Relaxed structures: Ag3Al on amorphous HfO2

The learned potential PET-MAD made the oxide and the electrode by melting and quenching. DFT then relaxed the atoms toward forces of 0.1 eV/Å.

A periodic stack of oxide and electrode (Ag53Al18Hf42O84), relaxed in r2SCAN:
197
Lattice="10.5 0 0 0 10.5 0 0 0 26.6551" pbc="T T T"
O 8.983 3.238 0.146
Hf 4.081 5.929 0.08
Hf 5.542 0.308 0.262
O 1.352 2.372 0.841
O 7.14 9.404 0.78
Hf 7.072 7.264 0.916
O 0.333 7.958 1.074
O 9.156 0.943 1.524
O 0.754 4.893 1.491
O 5.696 5.917 1.479
O 3.54 4.509 1.558
O 3.309 7.08 1.65
O 4.757 9.663 1.736
O 2.005 10.126 1.658
Hf 0.007 9.853 1.865
O 6.148 1.343 1.996
O 8.7 6.707 2.154
Hf 2.067 3.463 2.412
Hf 0.153 6.481 2.487
Hf 3.228 8.9 2.731
O 6.665 7.895 2.853
Hf 6.902 9.887 2.854
Hf 4.403 5.721 3.041
O 8.988 9.147 3.123
Hf 9.211 2.139 3.252
O 3.061 1.956 3.394
Hf 5.067 1.996 3.538
O 1.335 7.863 3.515
O 0.163 0.514 3.586
O 0.444 3.249 3.601
O 5.411 4.032 3.627
O 8.128 3.635 4.02
O 2.662 4.916 3.989
O 5.332 0.052 4.145
O 7.912 0.854 4.083
O 4.3 7.503 4.09
Hf 8.213 7.361 4.181
O 9.777 5.883 4.26
O 2.588 9.855 4.545
Hf 1.572 1.248 4.954
O 7.364 9.116 5.045
O 6.664 6.335 5.104
Hf 9.318 10.214 5.206
O 9.986 2.007 5.407
O 5.875 2.217 5.444
Hf 9.792 4.142 5.417
Hf 6.558 4.205 5.407
O 9.865 8.249 5.409
Hf 1.42 8.415 5.466
Hf 6.292 0.199 5.942
O 2.491 2.71 5.983
Hf 2.651 4.7 5.992
Hf 4.865 7.212 5.997
O 4.7 5.123 6.123
O 2.786 7.037 6.176
O 0.738 10.295 6.159
O 8.192 4.366 6.522
O 0.765 4.942 6.475
O 5.076 9.19 6.671
O 8.181 0.287 6.782
Al 8.062 0.849 8.443
Al 4.954 9.351 8.495
Ag 2.835 2.657 8.587
Ag 5.557 1.463 8.718
Ag 0.812 6.523 8.655
Ag 0.402 0.802 8.758
Ag 7.524 3.497 8.803
Ag 0.158 3.733 8.941
Ag 4.961 4.616 8.942
Ag 9.193 8.574 8.975
Ag 6.431 7.186 9.148
Ag 3.655 7.143 9.202
Ag 8.799 5.857 9.591
Ag 1.446 8.945 9.706
Ag 3.386 0.355 10.09
Ag 2.466 4.869 10.305
Ag 6.955 9.972 10.436
Ag 9.08 1.977 10.518
Ag 1.402 2.237 11.064
Ag 4.459 2.9 11.098
Ag 6.667 4.957 11.359
Ag 9.681 9.877 11.384
Ag 0.91 6.983 11.6
Al 3.441 8.457 11.586
Ag 9.835 4.391 11.767
Ag 5.91 7.815 11.887
Ag 8.606 7.244 12.028
Ag 6.935 1.934 12.28
Al 4.119 5.884 12.321
Ag 4.795 0.1 12.457
Ag 1.802 10.231 12.533
Ag 1.804 4.762 13.039
Ag 10.022 1.577 13.134
Al 2.941 2.144 13.13
Ag 7.47 9.848 13.35
Al 10.479 8.638 13.58
Ag 5.273 3.677 13.717
Ag 2.464 7.588 13.917
Ag 8.276 3.675 13.995
Ag 6.814 6.105 14.02
Al 9.757 5.958 14.078
Ag 5.067 8.595 14.514
Al 0.204 3.515 14.899
Ag 4.461 1.107 15.083
Al 4.318 5.859 15.069
Al 9.333 0.15 15.205
Ag 1.51 1.044 15.18
Ag 8.545 8.004 15.211
Ag 2.862 3.6 15.295
Al 6.956 1.957 15.353
Ag 1.248 6.014 15.865
Ag 0.899 8.885 15.996
Ag 6.817 9.992 16.278
Ag 8.046 5.053 16.442
Al 6.388 7.246 16.5
Ag 5.435 3.804 16.592
Al 3.35 7.781 16.588
Ag 9.162 2.339 16.702
Ag 3.265 10.213 17.417
Ag 0.902 3.805 17.519
Al 5.505 1.307 17.631
Al 3.29 5.123 17.599
Ag 9.464 7.194 17.655
Ag 9.262 10.062 17.687
Al 0.878 1.12 17.82
Ag 3.199 2.412 17.812
Al 5.439 8.919 18.294
Ag 5.873 5.766 18.477
Al 1.081 6.261 18.783
Ag 1.082 8.894 18.772
Ag 3.34 7.432 19.149
O 6.082 1.77 19.315
O 8.591 0.034 19.929
O 6.03 9.18 20.024
Hf 4.493 2.766 20.283
O 0.44 5.399 20.29
Hf 1.418 3.577 20.475
O 7.82 6.791 20.473
Hf 6.834 0.44 20.622
O 3.268 4.461 20.594
O 5.149 6.785 20.573
Hf 10.345 0.277 20.74
O 2.766 2.066 21.041
O 10.445 2.274 21.031
O 1.74 10.183 21.331
O 5.669 4.096 21.375
Hf 9.464 6.294 21.36
O 10.095 8.587 21.523
Hf 6.549 7.836 21.57
O 5.006 1.054 21.68
Hf 4.258 5.662 21.908
O 7.521 1.777 22.044
O 8.933 4.398 22.037
Hf 1.592 8.3 22.125
Hf 3.201 0.599 22.385
O 2.544 6.548 22.423
O 7.172 9.718 22.462
Hf 7.154 3.659 22.577
O 1.254 3.785 22.596
O 9.938 0.532 22.763
O 3.403 9.143 22.901
O 8.22 7.285 22.988
Hf 10.118 2.626 23.115
O 0.15 6.485 23.066
O 5.286 7.202 23.135
Hf 9.264 9.115 23.456
O 3.725 4.523 23.556
Hf 6.847 0.826 23.877
Hf 1.704 5.315 23.909
O 0.822 8.937 23.871
O 5.772 2.643 23.972
O 7.312 4.93 24.122
O 2.824 1.457 24.166
O 8.316 2.509 24.263
O 10.164 4.316 24.458
Hf 9.047 6.136 24.577
Hf 4.333 8.354 24.585
O 8.366 10.389 24.783
Hf 4.011 3.067 24.914
O 5.43 10.123 24.874
O 0.334 1.961 25.161
O 2.898 6.894 25.205
O 9.414 8.02 25.213
O 2.344 4.134 25.606
O 0.523 6.09 25.681
O 2.716 9.417 25.724
Hf 7.213 3.817 25.78
Hf 0.976 8.12 25.798
Hf 2.013 0.788 26.138
Hf 9.107 1.218 26.142
O 6.952 1.603 26.095
O 5.229 4.255 26.075
O 5.391 7.416 26.098
O 7.966 5.759 26.336
Hf 0.399 3.926 26.363
O 0.167 10.225 26.44
O 3.925 1.539 26.508

A periodic stack of oxide and electrode (Ag53Al18Hf42O84), relaxed in r2SCAN:
197
Lattice="10.5 0 0 0 10.5 0 0 0 26.2635" pbc="T T T"
O 0.859 0.691 0.015
Hf 7.903 6.87 0.024
O 4.774 1.205 0.213
O 6.861 8.9 0.245
Hf 5.539 3.166 0.309
Hf 7.733 0.205 0.358
O 9.495 8.257 0.356
O 7.198 2.049 0.91
O 1.222 5.702 1.048
Hf 2.634 7.394 1.042
O 3.941 9.114 1.116
O 9.306 0.169 1.571
O 2.608 1.006 1.663
O 6.958 6.825 1.793
Hf 0.605 1.492 1.897
O 9.544 3.106 1.867
O 4.237 3.157 1.887
O 4.304 6.609 1.938
Hf 5.613 8.33 1.908
O 6.41 4.198 1.982
O 6.327 10.3 2.205
Hf 4.57 1.081 2.282
O 1.449 8.176 2.304
Hf 10.073 8.773 2.343
O 9.498 6.646 2.461
Hf 0.012 4.833 2.555
Hf 7.76 2.981 2.836
O 1.307 3.188 2.91
Hf 4.621 4.846 3.033
O 0.626 0.081 3.304
O 8.346 8.727 3.379
Hf 7.766 6.656 3.684
O 5.95 1.781 3.772
O 8.602 4.616 3.819
O 2.802 5.407 3.797
O 3.844 0.112 3.852
O 5.951 8.235 4.003
O 8.46 1.54 4.219
Hf 7.251 10.329 4.176
O 6.1 5.445 4.301
O 0.498 5.289 4.458
O 4.269 3.566 4.733
Hf 1.966 3.568 4.846
O 0.628 8.273 4.756
O 3.077 8.28 4.793
Hf 1.988 10.039 4.757
O 2.473 1.677 5.228
Hf 2.064 6.541 5.349
Hf 4.539 1.462 5.442
O 8.595 6.893 5.495
O 10.454 3.105 5.667
Hf 4.796 8.479 5.734
O 8.572 9.9 5.694
O 5.911 10.356 5.654
Hf 9.616 1.276 5.944
Hf 9.502 5.015 5.949
O 4.371 6.492 6.01
Hf 5.421 4.703 6.131
O 0.529 10.435 6.167
Hf 9.887 8.408 6.264
O 2.347 4.78 6.371
O 3.537 10.237 6.424
O 7.457 4.401 6.547
O 0.293 6.489 6.636
O 5.086 2.723 6.998
Ag 6.849 9.548 7.89
Al 2.961 10.175 8.123
Al 7.843 3.945 8.32
Ag 8.38 1.29 8.437
Ag 7.069 6.868 8.483
Ag 1.625 7.994 8.506
Ag 2.035 4.7 8.605
Ag 4.614 5.524 8.706
Al 5.016 2.857 8.815
Ag 4.572 8.237 8.79
Ag 9.735 5.815 8.918
Ag 0.522 0.183 8.959
Ag 10.389 3.048 8.992
Ag 9.236 8.654 9.156
Ag 2.627 1.863 9.606
Ag 4.962 0.295 9.881
Al 7.502 10.168 10.399
Ag 6.905 2.241 10.529
Ag 6.455 4.978 10.532
Ag 2.993 6.71 10.614
Al 3.421 4.083 10.933
Al 0.831 5.06 10.867
Al 8.41 6.784 10.953
Ag 0.604 7.89 11.146
Ag 9.505 1.107 11.208
Ag 6.135 8.054 11.202
Ag 9.055 3.951 11.39
Al 1.368 10.389 11.622
Ag 1.268 2.619 11.945
Al 3.661 1.244 12.103
Ag 3.517 8.932 12.233
Ag 6.031 0.074 12.483
Ag 8.899 9.099 12.469
Ag 5.282 3.332 12.562
Ag 4.785 6.153 12.645
Al 7.293 5.125 12.972
Ag 9.884 6.22 12.993
Ag 2.17 5.438 13.06
Ag 7.868 2.349 13.329
Al 10.308 1.001 13.693
Al 0.867 8.582 13.722
Ag 3.071 2.984 14.264
Ag 0.323 3.723 14.339
Ag 2.553 0.056 14.393
Al 5.095 1.357 14.515
Al 3.268 7.393 14.692
Ag 7.69 10.457 14.703
Ag 6.383 6.739 14.789
Ag 5.137 9.172 14.779
Ag 8.978 7.939 15.137
Ag 6.152 3.794 15.161
Ag 8.628 5.108 15.228
Al 0.835 6.223 15.179
Al 1.229 1.851 15.874
Ag 10.333 10.189 15.913
Ag 9.001 2.228 16.028
Ag 3.652 1.796 16.839
Ag 2.093 4.269 16.796
Ag 6.436 1.69 17.05
Ag 4.922 7.153 17.108
Ag 2.188 7.166 17.241
Ag 7.667 6.891 17.395
Ag 7.783 9.695 17.358
Ag 4.836 9.899 17.499
Ag 2.067 10.001 17.518
Ag 7.575 4.156 17.626
Ag 4.748 4.322 17.551
Ag 10.214 5.392 17.576
Ag 10.209 8.2 17.787
Al 1.627 4.378 19.401
O 9.39 2.51 19.528
Al 6.197 6.376 19.475
O 7.313 10.117 19.704
Hf 3.724 1.532 19.828
O 5.556 2.301 19.89
O 2.002 2.658 19.859
Hf 7.639 1.581 20.027
Hf 8.838 4.66 20.059
O 5.259 5.115 20.423
O 5.198 7.654 20.393
O 7.705 6.35 20.532
O 0.896 0.107 20.553
O 2.371 5.499 20.623
O 0.221 4.326 20.749
O 4.047 10.318 20.653
Hf 0.298 1.956 20.884
Hf 5.85 9.585 20.88
O 7.566 3.502 21.026
O 10.154 7.267 21.124
Hf 3.995 6.396 21.43
Hf 5.621 3.469 21.627
O 9.043 1.201 21.711
Hf 0.611 9.037 21.653
O 6.482 0.912 21.8
O 3.863 2.392 21.854
Hf 0.796 5.86 22.043
O 2.18 7.615 22.022
Hf 8.256 7.23 22.335
O 6.642 8.653 22.515
O 1.074 2.324 22.745
O 4.282 4.738 22.717
O 9.312 5.435 22.745
O 9.383 8.999 22.695
O 6.773 5.773 23.193
Hf 7.777 1.258 23.319
O 4.429 7.273 23.284
O 6.634 2.995 23.456
Hf 2.933 3.116 23.468
O 1.741 4.814 23.5
O 1.202 9.637 23.513
O 9.091 2.692 24.107
Hf 8.085 4.433 24.088
O 0.587 7.066 24.078
Hf 2.633 8.065 24.069
Hf 5.052 5.588 24.473
O 8.2 7.782 24.457
Hf 5.954 8.803 24.454
O 2.596 1.508 24.602
Hf 0.383 1.727 24.603
O 4.05 9.464 24.612
O 6.732 0.171 24.68
Hf 10.079 8.848 24.706
O 9.226 0.266 24.875
O 4.199 3.81 25.121
Hf 0.866 5.346 25.364
O 2.949 6.433 25.358
O 0.813 3.391 25.558
O 6.682 4.718 25.608
O 9.265 5.428 25.589
O 5.812 7.091 25.562
O 1.788 8.759 25.85
Hf 2.917 0.159 26.075

A periodic stack of oxide and electrode (Ag53Al18Hf42O84), relaxed in r2SCAN:
197
Lattice="10.5 0 0 0 10.5 0 0 0 26.638" pbc="T T T"
O 0.697 0.843 0.137
Hf 0.873 4.692 0.53
O 7.409 3.193 0.553
Hf 5.79 9.71 0.633
O 9.737 6.308 1.024
O 7.165 5.832 1.054
O 10.021 3.289 1.205
O 4.364 2.908 1.264
O 1.789 6.353 1.415
O 7.266 8.304 1.395
O 3.881 0.222 1.462
O 4.322 6.243 1.494
O 9.634 9.538 1.647
Hf 10.066 1.188 1.722
Hf 6.213 2.043 1.692
Hf 8.396 4.465 1.947
O 1.765 9.503 1.902
O 7.076 0.23 1.962
Hf 0.498 7.945 1.977
O 2.183 4.022 2.109
O 5.006 8.648 2.249
Hf 6.037 6.85 2.435
O 1.191 1.499 2.703
Hf 3.175 2.433 2.996
O 7.897 2.666 2.974
Hf 2.999 5.684 3.095
Hf 3.422 9.482 3.106
Hf 8.147 9.481 3.17
O 5.13 1.696 3.44
O 6.958 5.187 3.43
O 9.653 5.032 3.504
O 2.208 7.722 3.511
O 9.532 0.567 3.706
O 9.907 7.841 3.723
O 7.288 7.827 3.901
O 4.035 4.006 4.147
O 4.716 6.487 4.126
O 3.002 0.648 4.215
O 7.177 0.214 4.68
Hf 0.868 0.924 4.698
O 1.762 2.873 4.713
O 1.731 5.479 4.704
Hf 8.499 6.354 4.716
Hf 8.157 2.001 4.86
O 4.66 9.29 4.876
Hf 6.099 4.563 5.204
Hf 5.11 0.803 5.287
Hf 1.19 7.565 5.329
Hf 0.079 4.266 5.369
O 0.981 9.581 5.442
O 8.314 4.229 5.475
O 10.027 2.213 5.611
O 6.348 2.565 5.615
O 6.755 6.338 5.909
Hf 4.835 7.556 5.899
O 10.099 6.338 5.966
Hf 3.006 3.744 6.109
O 2.919 7.469 6.271
O 3.848 1.995 6.391
O 4.588 5.039 6.587
O 1.264 4.129 6.982
Ag 6.153 9.488 7.768
Ag 7.054 1.6 7.933
Ag 3.946 0.466 8.345
Al 5.046 5.435 8.321
Ag 1.084 10.085 8.44
Ag 9.827 7.282 8.901
Ag 8.665 9.835 8.857
Ag 7.425 4.291 9.024
Ag 0.292 4.438 9.046
Ag 4.199 7.823 9.011
Ag 7.033 7.16 9.142
Ag 9.824 1.828 9.275
Ag 4.893 3.06 9.507
Ag 2.178 1.928 9.876
Ag 2.857 5.276 9.938
Ag 1.583 7.76 10.428
Ag 7.369 1.569 10.596
Al 3.102 9.908 10.595
Ag 6.03 9.455 10.686
Ag 5.445 5.524 11.022
Al 8.953 3.772 11.067
Ag 0.321 10.223 11.053
Al 10.362 5.955 11.165
Ag 8.605 8.467 11.315
Al 4.893 1.298 11.489
Al 1.024 3.476 11.623
Al 7.85 5.995 11.744
Al 3.856 7.436 11.795
Ag 3.6 3.482 11.979
Ag 9.588 1.755 12.448
Ag 6.653 3.482 12.55
Ag 2.178 1.119 12.669
Ag 2.009 5.826 12.79
Ag 4.369 9.73 12.936
Ag 7.172 0.282 13.118
Ag 6.347 7.68 13.131
Al 1.671 8.848 13.131
Al 9.613 9.845 13.41
Ag 9.822 7.166 13.477
Ag 10.204 4.294 13.841
Ag 4.695 5.254 13.791
Ag 4.972 1.876 14.163
Al 2.363 3.421 14.312
Ag 7.616 5.494 14.409
Ag 3.583 7.65 14.684
Ag 8.052 2.555 14.829
Ag 0.415 1.483 14.904
Ag 2.878 10.446 15.148
Ag 5.776 9.509 15.297
Ag 1.068 6.313 15.458
Al 8.047 7.932 15.49
Ag 0.196 9.104 15.632
Al 8.383 0.018 15.845
Al 5.946 3.986 15.771
Al 3.434 5.146 16.16
Al 9.196 4.624 16.316
Ag 3.637 2.305 16.59
Ag 1.138 3.696 16.644
Ag 6.376 1.419 16.926
Al 2.276 8.435 16.953
Ag 7.078 6.135 17.214
Ag 9.51 2.019 17.295
Ag 1.581 0.595 17.538
Ag 9.656 7.118 17.507
Ag 4.583 7.423 17.457
Al 4.293 10.19 17.502
Ag 6.898 9.039 17.741
Ag 4.971 4.357 18.119
Ag 1.815 6.082 18.132
Ag 9.563 9.883 18.217
Ag 7.652 3.684 18.407
O 3.874 4.219 20.101
O 3.317 7.691 20.126
O 0.592 6.152 20.194
O 0.144 9.587 20.257
O 5.953 6.135 20.424
O 0.538 2.456 20.665
O 8.504 7.838 20.718
Hf 3.943 6.076 21.005
O 5.636 9.646 20.961
O 6.107 2.765 21.16
Hf 0.497 4.338 21.151
Hf 10.457 7.788 21.185
Hf 7.055 4.565 21.295
Hf 6.702 7.844 21.332
Hf 10.485 0.66 21.482
O 8.446 0.841 21.489
O 9.033 4.613 21.528
Hf 3.383 9.124 21.523
O 2.184 0.254 21.643
Hf 6.484 0.843 21.811
Hf 4.086 3.211 21.809
O 2.424 4.973 22.042
O 4.433 1.338 22.334
O 1.721 8.224 22.303
O 4.684 7.487 22.422
O 5.058 4.787 22.524
O 7.247 6.175 22.674
O 10.186 6.761 23.024
O 9.913 9.505 22.999
O 6.917 8.851 23.116
O 0.361 4.038 23.165
O 0.679 1.453 23.367
Hf 2.727 0.892 23.534
O 7.402 3.787 23.455
O 3.931 9.696 23.468
O 3.111 3.084 23.744
Hf 9.172 5.086 23.72
O 6.917 0.906 23.783
Hf 1.934 4.872 24.119
Hf 6.115 5.266 24.222
Hf 5.207 8.45 24.239
Hf 8.362 9.76 24.248
Hf 0.814 8.131 24.273
O 2.469 6.839 24.433
O 1.661 9.942 24.644
Hf 0.03 1.952 25.132
O 9.15 3.348 25.069
O 7.857 5.914 25.145
Hf 7.307 2.379 25.191
O 5.511 3.579 25.206
O 5.019 6.641 25.175
O 0.323 5.507 25.307
O 9.437 8.361 25.324
O 8.816 0.843 25.502
O 3.302 1.132 25.553
O 6.787 8.915 25.616
O 1.488 3.187 25.824
Hf 3.763 3.001 25.995
O 2.988 4.931 26.041
O 4.137 8.854 26.145
Hf 3.235 6.913 26.428
O 1.512 8.173 26.422
O 6.01 1.123 26.48
Hf 8.264 7.244 26.579
Hf 2.362 10.107 26.621

A periodic stack of oxide and electrode (Ag53Al18Hf42O84), relaxed in r2SCAN:
197
Lattice="10.5 0 0 0 10.5 0 0 0 26.8083" pbc="T T T"
O 9.706 0.268 0.052
O 9.199 8.261 0.072
Hf 5.659 4.462 0.18
Hf 3.255 7.125 0.232
O 4.899 0.479 0.297
Hf 3.292 1.995 0.446
O 1.358 1.374 0.713
Hf 7.491 7.169 0.723
O 9.204 5.926 1.042
O 9.089 2.836 1.106
O 7.357 10.256 1.077
O 1.505 6.458 1.292
O 3.283 8.873 1.433
O 4.106 5.699 1.505
Hf 7.261 1.849 1.64
O 5.417 2.918 1.639
O 5.776 7.802 1.739
O 6.851 5.364 1.798
O 0.826 9.485 1.78
O 2.914 3.429 1.918
Hf 5.182 9.784 1.873
Hf 9.338 9.598 2.004
O 3.448 0.928 2.402
Hf 8.989 4.48 2.372
O 8.267 7.959 2.556
Hf 2.152 5.193 2.702
O 0.401 3.912 2.833
O 8.81 0.757 2.93
O 5.987 0.875 3.071
O 7.66 3.15 3.147
Hf 5.409 6.019 3.112
Hf 2.27 9.948 3.155
Hf 4.301 2.67 3.388
O 4.405 9.465 3.792
O 3.521 6.279 3.981
O 1.16 0.876 4.126
O 5.584 4.257 4.194
O 8.637 5.465 4.191
O 9.854 9.138 4.207
O 2.742 3.776 4.383
O 1.012 5.852 4.354
Hf 0.88 2.785 4.47
Hf 8.055 7.829 4.517
O 6.055 7.25 4.586
Hf 8.987 0.545 4.942
O 2.175 8.741 4.908
O 9.456 2.583 4.978
O 7.435 9.64 4.992
Hf 5.648 0.284 5.109
O 4.329 1.715 5.127
Hf 7.39 3.543 5.146
Hf 4.168 8.043 5.345
O 7.216 1.586 5.6
Hf 2.436 5.374 5.809
Hf 9.911 5.435 5.899
Hf 0.494 8.497 6.043
O 9.244 7.381 6.058
O 0.876 3.97 6.194
O 4.926 9.46 6.41
O 8.278 4.555 6.593
O 3.78 6.595 6.614
O 10.039 10.288 6.558
O 1.031 6.597 6.729
Ag 4.314 2.212 7.9
Ag 5.547 4.65 7.997
Al 10.489 0.049 8.306
Ag 2.969 10.277 8.313
Ag 1.387 2.333 8.374
Al 6.899 2.36 8.621
Ag 3.793 7.127 8.87
Ag 1.265 8.399 9.196
Ag 3.043 4.371 9.326
Ag 7.996 5.029 9.429
Ag 9.329 2.258 9.612
Ag 6.391 8.098 9.589
Al 5.433 0.417 9.704
Ag 0.327 5.409 9.664
Ag 9.161 7.833 9.711
Al 8.076 10.364 9.882
Ag 3.107 1.532 10.463
Ag 5.357 5.605 10.621
Ag 3.918 9.074 10.848
Al 1.123 3.192 11.042
Ag 6.656 3.112 11.149
Ag 0.513 0.553 11.153
Ag 2.581 6.36 11.38
Ag 9.269 4.061 11.895
Ag 7.72 6.634 11.871
Al 1.532 8.753 11.892
Al 3.818 3.87 12.034
Ag 6.561 9.533 12.044
Al 10.396 6.633 12.09
Ag 8.439 1.241 12.188
Ag 5.019 1.302 12.362
Ag 9.343 9.05 12.37
Ag 4.955 7.244 12.97
Al 6.169 4.848 13.096
Ag 2.409 1.99 13.268
Ag 1.27 4.646 13.301
Ag 3.664 9.668 13.611
Al 10.335 2.433 14.018
Ag 0.876 10.317 14.024
Ag 2.134 7.401 14.058
Ag 7.68 2.954 14.264
Ag 8.994 5.518 14.27
Al 3.637 5.296 14.516
Ag 7.354 8.003 14.457
Al 8.779 0.161 14.572
Ag 4.822 2.992 14.644
Ag 6.177 0.308 14.704
Al 10.131 8.182 14.929
Al 3.625 0.811 15.574
Ag 6.364 5.402 15.609
Ag 0.772 5.828 15.822
Ag 4.421 7.636 15.777
Ag 2.027 3.243 15.867
Al 9.694 3.62 16.381
Ag 1.936 9.126 16.421
Ag 0.123 1.005 16.494
Al 8.606 6.582 16.646
Ag 7.732 1.673 16.819
Ag 8.463 9.352 16.821
Ag 4.964 2.582 17.431
Ag 5.707 10.3 17.42
Ag 6.443 7.555 17.7
Ag 4.749 5.35 17.924
Ag 2.591 0.979 18.014
Ag 7.503 4.28 17.98
Al 0.072 8.022 17.954
Ag 2.232 6.334 18.157
Ag 10.143 5.37 18.38
Ag 3.867 8.544 18.421
Ag 0.68 2.867 18.818
Al 3.074 3.663 19.055
O 9.262 1.404 19.472
O 0.079 8.731 19.64
Hf 0.036 0.145 20.224
O 5.733 1.942 20.571
Hf 7.669 1.836 20.715
O 7.909 3.744 20.71
O 3.916 8.042 20.824
O 3.39 3.837 20.894
Hf 0.075 6.997 20.921
O 1.843 5.868 21
O 5.803 5.615 21.097
Hf 3.932 6.138 21.232
O 8.517 7.336 21.168
O 6.359 9.68 21.212
O 3.39 0.659 21.471
O 8.971 10.366 21.493
Hf 1.365 3.957 21.727
Hf 7.669 5.454 21.766
O 9.932 5.297 21.891
Hf 4.507 9.554 21.941
O 0.833 0.618 22.03
Hf 4.473 2.39 21.987
O 0.732 7.982 22.426
Hf 7.657 8.788 22.363
O 7.764 1.732 22.738
O 10.439 2.943 22.793
O 2.648 2.774 23.135
Hf 9.67 0.991 23.229
O 7.082 6.923 23.214
O 3.781 6.442 23.251
O 2.885 9.183 23.417
Hf 2.348 0.654 23.461
O 5.387 3.417 23.466
O 1.53 5.034 23.467
O 4.52 0.823 23.559
O 7.949 4.422 23.595
O 5.69 8.94 23.585
Hf 1.853 7.331 23.913
O 8.705 9.692 23.949
Hf 9.91 4.631 23.963
Hf 7.021 2.683 24.422
O 10.275 6.617 24.51
O 0.622 0.517 24.678
Hf 5.693 7.042 24.673
Hf 3.058 4.273 24.782
O 9.125 2.226 24.906
O 6.71 0.703 25.162
Hf 4.893 10.164 25.181
O 2.93 0.39 25.614
O 4.21 8.221 25.643
O 4.496 5.624 25.677
O 2.118 5.949 25.674
Hf 8.108 9.906 25.846
O 1.88 3.101 25.87
O 1.454 8.216 25.881
O 6.711 8.471 25.943
O 4.356 3.169 26.002
O 10.231 4.489 25.97
O 6.868 5.943 26.043
O 6.997 3.094 26.439
Hf 10.414 2.481 26.462
Hf 0.116 6.505 26.488
Hf 1.184 10.12 26.517
